Relaxed surfaces of Bi4Y3MgNi2 (R3m)

Miller indices refer to the conventional cell with roughly a = 4.4 Å, c = 43.3 Å. A slab's termination, or an adsorbate's site, needn't be the most stable one. Unless it was free, the lattice is the bulk crystal's, which may come from another functional.

A (01-18) slab (16 Bi, 4 Mg, 8 Ni and 12 Y atoms), relaxed in r2SCAN+rVV10 with the first 18 atoms held:
40
Lattice="4.4602 0 0 0 17.8449 0 0 0 27.9563" pbc="T T F"
Y 2.23 10.999 12.327
Bi 0 17.69 12.326
Y 2.23 2.205 12.418
Bi 0 4.389 12.385
Y 2.23 6.609 12.377
Bi 0 8.818 12.362
Bi 0 13.345 12.408
Mg 2.23 15.532 12.378
Ni 0 11.132 13.998
Ni 0 15.538 13.958
Bi 2.23 2.159 15.539
Y 0 4.379 15.531
Bi 2.23 6.588 15.516
Y 0 8.769 15.481
Mg 0 13.302 15.532
Bi 2.23 15.461 15.481
Bi 2.23 11.115 15.562
Y 0 17.82 15.572
Ni 0 2.11 8.057
Bi 2.23 6.672 9.081
Bi 2.23 11.109 9.087
Bi 2.23 2.042 9.2
Y 0 13.297 9.175
Bi 2.23 15.544 9.204
Y 0 4.478 9.327
Y 0 8.88 9.324
Mg 0 17.541 9.353
Ni 2.23 13.362 10.847
Ni 2.23 17.738 10.816
Ni 2.23 13.322 17.104
Ni 2.23 8.908 17.161
Mg 2.23 11.111 18.55
Y 2.23 2.08 18.594
Y 2.23 6.466 18.555
Bi 0 13.284 18.642
Y 2.23 15.618 18.622
Bi 0 8.94 18.774
Bi 0 17.757 18.812
Bi 0 4.22 18.938
Ni 0 6.627 19.918

A (01-18) slab (16 Bi, 4 Mg, 8 Ni and 12 Y atoms), relaxed in r2SCAN+rVV10 with the first 20 atoms held:
40
Lattice="4.4602 0 0 0 17.8449 0 0 0 26.3759" pbc="T T F"
Ni 2.23 13.362 10.844
Ni 2.23 17.767 10.804
Y 2.23 10.999 12.327
Bi 0 17.69 12.326
Y 2.23 2.205 12.418
Bi 0 4.389 12.385
Y 2.23 6.609 12.377
Bi 0 8.818 12.362
Bi 0 13.345 12.408
Mg 2.23 15.532 12.378
Ni 0 11.132 13.998
Ni 0 15.538 13.958
Bi 2.23 2.159 15.539
Y 0 4.379 15.531
Bi 2.23 6.588 15.516
Y 0 8.769 15.481
Mg 0 13.302 15.532
Bi 2.23 15.461 15.481
Bi 2.23 11.115 15.562
Y 0 17.82 15.572
Ni 0 2.183 8.009
Ni 0 15.572 7.963
Bi 2.23 6.668 9.08
Bi 2.23 11.04 9.084
Bi 2.23 2.099 9.174
Y 0 13.19 9.177
Bi 2.23 15.556 9.207
Y 0 4.506 9.331
Y 0 8.855 9.322
Mg 0 17.764 9.379
Ni 2.23 13.32 17.11
Ni 2.23 8.866 17.157
Mg 2.23 11.068 18.535
Y 2.23 2.165 18.575
Y 2.23 6.527 18.606
Bi 0 13.308 18.631
Y 2.23 15.662 18.619
Bi 0 4.34 18.792
Bi 0 8.882 18.759
Bi 0 17.81 18.81

A (01-15) slab (12 Bi, 3 Mg, 6 Ni and 9 Y atoms), relaxed in r2SCAN+rVV10 with the first 10 atoms held:
30
Lattice="4.4602 0 0 2.2301 15.9307 0 0 0 25.4221" pbc="T T F"
Mg 2.23 13.34 11.183
Bi 4.46 11.202 11.646
Y 2.23 8.886 12.031
Bi 4.46 6.756 12.497
Ni 4.46 13.658 12.731
Y 2.23 4.593 12.949
Bi 4.46 2.419 13.396
Ni 4.46 9.348 13.642
Y 2.23 0.284 13.861
Bi 2.23 13.884 14.239
Bi 2.23 12.693 7.983
Mg 4.46 14.397 8.179
Y 4.46 10.496 8.534
Bi 2.23 8.338 8.811
Ni 2.23 15.084 9.393
Y 4.46 6.219 9.506
Bi 2.23 4.009 9.704
Ni 2.23 10.898 10.126
Y 4.46 1.92 10.35
Bi 4.46 15.58 10.781
Mg 4.46 11.769 14.677
Bi 2.23 9.666 15.227
Y 4.46 7.239 15.506
Ni 2.23 12.14 16.224
Bi 2.23 5.104 16.282
Y 4.46 2.96 16.403
Ni 2.23 7.644 16.815
Bi 2.23 0.898 17.047
Y 2.23 14.717 17.293
Bi 4.46 12.408 17.592

A (0 1 -1 11) slab (32 Bi, 8 Mg, 16 Ni and 24 Y atoms), relaxed in r2SCAN+rVV10 with the first 34 atoms held:
80
Lattice="8.9204 0 0 2.2301 20.3207 0 0 0 26.3796" pbc="T T F"
Y 2.23 13.446 11.161
Y 6.69 13.446 11.161
Ni 4.46 4.392 11.338
Ni 8.92 4.392 11.338
Bi 4.46 15.609 11.467
Bi 8.92 15.609 11.467
Y 2.23 17.803 11.804
Y 6.69 17.803 11.804
Ni 4.46 8.75 11.982
Ni 8.92 8.75 11.982
Bi 4.46 19.988 12.132
Bi 8.92 19.988 12.132
Y 4.46 1.827 12.436
Y 8.92 1.827 12.436
Bi 2.23 4.132 12.88
Bi 6.69 4.132 12.88
Mg 4.46 6.297 13.19
Mg 8.92 6.297 13.19
Bi 2.23 8.437 13.474
Bi 6.69 8.437 13.474
Y 4.46 10.754 13.93
Y 8.92 10.754 13.93
Ni 2.23 1.7 14.107
Ni 6.69 1.7 14.107
Bi 2.23 12.917 14.237
Bi 6.69 12.917 14.237
Y 4.46 15.111 14.574
Y 8.92 15.111 14.574
Ni 2.23 6.058 14.752
Ni 6.69 6.058 14.752
Bi 2.23 17.296 14.902
Bi 6.69 17.296 14.902
Y 4.46 19.455 15.206
Y 8.92 19.455 15.206
Bi 2.44 13.827 7.924
Bi 6.481 13.83 7.928
Mg 8.921 12.497 8.123
Y 8.921 16.034 8.464
Y 4.459 16.142 8.502
Bi 2.208 18.308 8.571
Bi 6.712 18.306 8.559
Ni 2.23 7.01 8.841
Ni 6.691 7.008 8.841
Y 2.233 0.129 9.126
Y 6.687 0.144 9.128
Bi 4.457 2.35 9.236
Bi 8.924 2.347 9.235
Ni 2.196 11.607 9.364
Ni 6.725 11.607 9.364
Y 2.228 4.47 9.661
Y 6.693 4.467 9.661
Bi 4.461 6.813 10.069
Bi 8.92 6.819 10.07
Mg 2.249 9.028 10.514
Mg 6.671 9.027 10.514
Bi 4.46 11.082 10.589
Bi 8.92 11.043 10.698
Bi 4.46 1.401 15.599
Bi 8.921 1.428 15.693
Mg 2.239 3.659 15.857
Mg 6.682 3.659 15.857
Bi 8.92 5.877 16.286
Bi 4.46 5.816 16.353
Y 2.269 8.185 16.595
Y 6.651 8.183 16.595
Ni 6.691 19.247 16.8
Ni 2.229 19.371 16.956
Ni 8.92 3.506 17.121
Bi 8.919 10.236 17.136
Bi 4.461 10.28 17.146
Ni 4.46 3.354 17.175
Y 2.22 12.484 17.242
Y 6.699 12.487 17.243
Bi 4.451 14.593 17.798
Bi 8.929 14.6 17.803
Y 2.233 16.838 17.96
Y 6.685 16.782 17.968
Bi 8.904 19.148 18.434
Bi 4.476 19.15 18.435
Mg 4.459 0.866 18.468

A (01-12) slab (12 Bi, 3 Mg, 6 Ni and 9 Y atoms), relaxed in r2SCAN+rVV10 with the first 14 atoms held:
30
Lattice="4.4602 0 0 0 14.7978 0 0 0 27.6619" pbc="T T F"
Y 0 4.003 11.481
Y 2.23 11.247 11.454
Bi 2.23 1.83 12.405
Bi 0 9.29 12.415
Ni 0 12.08 12.908
Y 2.23 7.297 13.371
Mg 0 14.697 13.371
Bi 0 5.292 14.324
Bi 2.23 12.732 14.331
Ni 2.23 0.579 14.798
Y 2.23 3.331 15.285
Y 0 10.575 15.257
Bi 0 1.158 16.208
Bi 2.23 8.617 16.219
Y 0 12.015 7.827
Bi 2.23 9.963 8.414
Ni 2.23 12.703 9.155
Mg 2.23 0.454 9.668
Y 0 8.023 9.664
Bi 2.23 5.925 10.345
Bi 0 13.423 10.587
Ni 0 1.191 11.151
Ni 2.23 11.42 16.763
Y 0 6.606 17.066
Mg 2.23 14.017 17.144
Bi 0 12.131 18.026
Bi 2.23 4.75 18.204
Ni 0 14.702 18.539
Y 0 2.746 18.958
Bi 2.23 0.588 19.795
